Relaxed surfaces of In2Ta3S6 (R32)

Miller indices refer to the conventional cell with roughly a = 5.8 Å, c = 24.6 Å. A slab's termination, or an adsorbate's site, needn't be the most stable one. Unless it was free, the lattice is the bulk crystal's, which may come from another functional.

A (0001) slab (4 In, 12 S and 6 Ta atoms), relaxed in r2SCAN+rVV10:
22
Lattice="5.7686 0 0 -2.8843 4.9957 0 0 0 30.4057" pbc="T T F"
In 0 0 7.539
S 0.969 1.682 9.543
S -1.912 3.315 9.543
S 0.943 4.994 9.543
Ta 0 0 11.096
Ta 2.884 1.665 11.097
Ta 0 3.33 11.104
S 3.835 0.005 12.652
S 0.971 1.672 12.652
S 3.847 3.319 12.652
In 0 0 14.752
In 0 3.33 15.653
S 3.847 0.012 17.754
S 0.971 1.658 17.754
S 3.835 3.326 17.754
Ta 0 0 19.302
Ta 2.884 1.665 19.308
Ta 0 3.33 19.309
S 3.856 0.015 20.863
S 0.969 1.648 20.863
S 3.827 3.332 20.863
In 0 3.33 22.866
